Relaxed crystal structures

LiCuBeSnS4 (I-4), relaxed in r2SCAN:
{"group": "I-4", "cell": {"a": 5.424, "c": 10.285}, "sites": [["Cu", "2a", 0, 0, 0], ["Li", "2c", 0, 0.5, 0.25], ["Sn", "2b", 0, 0, 0.5], ["Be", "2d", 0, 0.5, 0.75], ["S", "8g", 0.2619, 0.219, 0.1338]]}

Be2Sn3Se3S3Br4 (P2/m), relaxed in r2SCAN:
{"group": "P2/m", "cell": {"a": 6.486, "b": 11.235, "c": 12.931, "beta": 99.76}, "sites": [["Sn", "1a", 0, 0, 0], ["Sn", "2i", 0, 0.3332, 0], ["Sn", "1e", 0.5, 0.5, 0], ["Sn", "2j", 0.5, 0.1665, 0], ["Se", "2m", 0.3773, 0, 0.1265], ["Se", "4o", 0.3765, 0.3333, 0.1264], ["S", "2n", 0.8694, 0.5, 0.1122], ["S", "4o", 0.8703, 0.1665, 0.1123], ["Be", "2k", 0, 0.1251, 0.5], ["Be", "2k", 0, 0.3751, 0.5], ["Br", "2m", 0.1525, 0, 0.4063], ["Br", "2n", 0.1579, 0.5, 0.4086], ["Br", "4o", 0.7841, 0.2501, 0.4063]]}

Be8Sn5Se10Cl16 (P-1), relaxed in r2SCAN:
{"group": "P-1", "cell": {"a": 10.305, "b": 6.616, "c": 17.653, "alpha": 85.76, "beta": 89.2, "gamma": 70.46}, "sites": [["Sn", "1a", 0, 0, 0], ["Sn", "2i", 0.4001, 0.7998, 0.0003], ["Sn", "2i", 0.7998, 0.6001, -0.0011], ["Se", "2i", 0.0004, 0.3156, 0.0892], ["Se", "2i", 0.403, 0.1144, 0.0896], ["Se", "2i", 0.8019, 0.9139, 0.0885], ["Se", "2i", 0.2019, 0.7156, 0.0898], ["Se", "2i", 0.6023, 0.5154, 0.0888], ["Be", "2i", 0.0703, 0.2386, 0.3669], ["Be", "2i", 0.3207, 0.2379, 0.3664], ["Be", "2i", 0.5714, 0.2339, 0.367], ["Be", "2i", 0.8215, 0.234, 0.3676], ["Cl", "2i", 0.1805, 0.301, 0.4509], ["Cl", "2i", 0.681, 0.2939, 0.4519], ["Cl", "2i", 0.2095, 0.1797, 0.2822], ["Cl", "2i", 0.7126, 0.1708, 0.2834], ["Cl", "2i", 0.4967, 0.9907, 0.3931], ["Cl", "2i", -0.0004, 0.9913, 0.3938], ["Cl", "2i", 0.3957, 0.48, 0.3387], ["Cl", "2i", 0.8923, 0.4809, 0.3397]]}

Be2Sn3Se3S3Cl4 (P2/m), relaxed in r2SCAN:
{"group": "P2/m", "cell": {"a": 6.516, "b": 11.043, "c": 12.525, "beta": 100.02}, "sites": [["Sn", "1a", 0, 0, 0], ["Sn", "2i", 0, 0.3333, 0], ["Sn", "1e", 0.5, 0.5, 0], ["Sn", "2j", 0.5, 0.1665, 0], ["Se", "2m", 0.378, 0, 0.1313], ["Se", "4o", 0.3773, 0.3333, 0.1312], ["S", "2n", 0.8702, 0.5, 0.1165], ["S", "4o", 0.8711, 0.1665, 0.1166], ["Be", "2k", 0, 0.1251, 0.5], ["Be", "2k", 0, 0.3751, 0.5], ["Cl", "2m", 0.1348, 0, 0.4123], ["Cl", "2n", 0.1406, 0.5, 0.4149], ["Cl", "4o", 0.8047, 0.2501, 0.4135]]}

Be2Sn3Se3S3Cl4 (P-1), no spin, relaxed in r2SCAN:
{"group": "P-1", "cell": {"a": 6.522, "b": 11.036, "c": 12.714, "alpha": 89.84, "beta": 100.65, "gamma": 90}, "sites": [["Sn", "1a", 0, 0, 0], ["Sn", "2i", 0.0044, 0.3354, -0.0009], ["Sn", "1e", 0.5, 0.5, 0], ["Sn", "2i", 0.4946, 0.1688, -0.0011], ["Se", "2i", 0.3803, -0.0003, 0.1288], ["S", "2i", 0.3757, 0.3344, 0.1158], ["Se", "2i", 0.379, 0.6644, 0.13], ["Se", "2i", 0.8778, 0.1685, 0.1274], ["S", "2i", 0.8737, 0.4987, 0.1158], ["S", "2i", 0.8757, 0.8319, 0.1163], ["Be", "2i", -0.0007, 0.1252, 0.5007], ["Be", "2i", -0.0007, 0.3752, 0.5008], ["Cl", "2i", 0.1291, 0.0013, 0.4118], ["Cl", "2i", 0.1344, 0.4992, 0.4141], ["Cl", "2i", 0.799, 0.2504, 0.4175], ["Cl", "2i", 0.8021, 0.7502, 0.4149]]}

Be2Sn3Se3S3Cl4 (P-1), relaxed in r2SCAN:
{"group": "P-1", "cell": {"a": 6.522, "b": 11.036, "c": 12.727, "alpha": 89.95, "beta": 100.77, "gamma": 90}, "sites": [["Sn", "1a", 0, 0, 0], ["Sn", "2i", 0.0045, 0.3354, -0.0009], ["Sn", "1e", 0.5, 0.5, 0], ["Sn", "2i", 0.4946, 0.1688, -0.0011], ["Se", "2i", 0.3808, 0, 0.1287], ["S", "2i", 0.3762, 0.3347, 0.1158], ["Se", "2i", 0.3795, 0.6647, 0.1299], ["Se", "2i", 0.8783, 0.1688, 0.1274], ["S", "2i", 0.8742, 0.499, 0.1157], ["S", "2i", 0.8762, 0.8321, 0.1162], ["Be", "2i", -0.0008, 0.1252, 0.5008], ["Be", "2i", -0.0008, 0.3752, 0.5008], ["Cl", "2i", 0.1284, 0.0012, 0.4117], ["Cl", "2i", 0.1337, 0.499, 0.414], ["Cl", "2i", 0.7983, 0.2502, 0.4177], ["Cl", "2i", 0.8017, 0.75, 0.415]]}

Be2Sn3Se3S3Cl4 (P-1), relaxed in r2SCAN:
{"group": "P-1", "cell": {"a": 6.527, "b": 11.046, "c": 23.495, "alpha": 83.16, "beta": 88.37, "gamma": 90}, "sites": [["Sn", "2i", 0.9831, 0.9651, 0.1395], ["Sn", "2i", 0.9877, 0.3009, 0.1384], ["Sn", "2i", 0.9778, 0.6296, 0.1392], ["Sn", "2i", 0.4827, 0.4654, 0.1386], ["Sn", "2i", 0.4781, 0.1343, 0.1388], ["Sn", "2i", 0.4881, 0.7961, 0.1399], ["Se", "2i", 0.31, 0.9478, 0.2083], ["S", "2i", 0.3101, 0.2848, 0.201], ["Se", "2i", 0.3076, 0.6121, 0.2084], ["Se", "2i", 0.8083, 0.1172, 0.2075], ["S", "2i", 0.8084, 0.4487, 0.2008], ["S", "2i", 0.8108, 0.7811, 0.2015], ["Se", "2i", 0.6569, 0.9824, 0.0706], ["S", "2i", 0.6552, 0.6465, 0.0768], ["Se", "2i", 0.6573, 0.3178, 0.0694], ["Se", "2i", 0.1584, 0.814, 0.0709], ["S", "2i", 0.1565, 0.4819, 0.0765], ["S", "2i", 0.1561, 0.1485, 0.0769], ["Be", "2i", 0.7582, 0.024, 0.4057], ["Be", "2i", 0.7614, 0.2738, 0.4068], ["Be", "2i", 0.7621, 0.5235, 0.4065], ["Be", "2i", 0.759, 0.7738, 0.4055], ["Cl", "2i", 0.9272, 0.911, 0.3592], ["Cl", "2i", 0.9349, 0.4097, 0.3617], ["Cl", "2i", 0.5874, 0.887, 0.4511], ["Cl", "2i", 0.5908, 0.3874, 0.4524], ["Cl", "2i", 0.5977, 0.1619, 0.3607], ["Cl", "2i", 0.6002, 0.6589, 0.36], ["Cl", "2i", 0.9211, 0.1357, 0.452], ["Cl", "2i", 0.9217, 0.6386, 0.4518]]}

Be2Sn3Se3S3Cl4 (P-1), relaxed in r2SCAN:
{"group": "P-1", "cell": {"a": 7.489, "b": 11.035, "c": 12.599, "alpha": 88.23, "beta": 92.5, "gamma": 119.39}, "sites": [["Sn", "1a", 0, 0, 0], ["Sn", "2i", 0.002, 0.3314, -0.0017], ["Sn", "1d", 0.5, 0, 0], ["Sn", "2i", 0.4977, 0.335, 0.0006], ["Se", "2i", 0.3389, 0.109, 0.1286], ["S", "2i", 0.3387, 0.4425, 0.1145], ["Se", "2i", 0.3454, 0.7762, 0.128], ["Se", "2i", 0.8417, 0.4415, 0.1279], ["S", "2i", 0.8369, 0.776, 0.1159], ["S", "2i", 0.8426, 0.11, 0.1138], ["Be", "2i", 0.5006, 0.1254, 0.4992], ["Be", "2i", 0.5007, 0.3754, 0.4992], ["Cl", "2i", 0.6081, 0.0387, 0.3948], ["Cl", "2i", 0.6112, 0.5418, 0.3957], ["Cl", "2i", 0.7086, 0.3176, 0.5576], ["Cl", "2i", 0.7059, 0.8163, 0.5606]]}
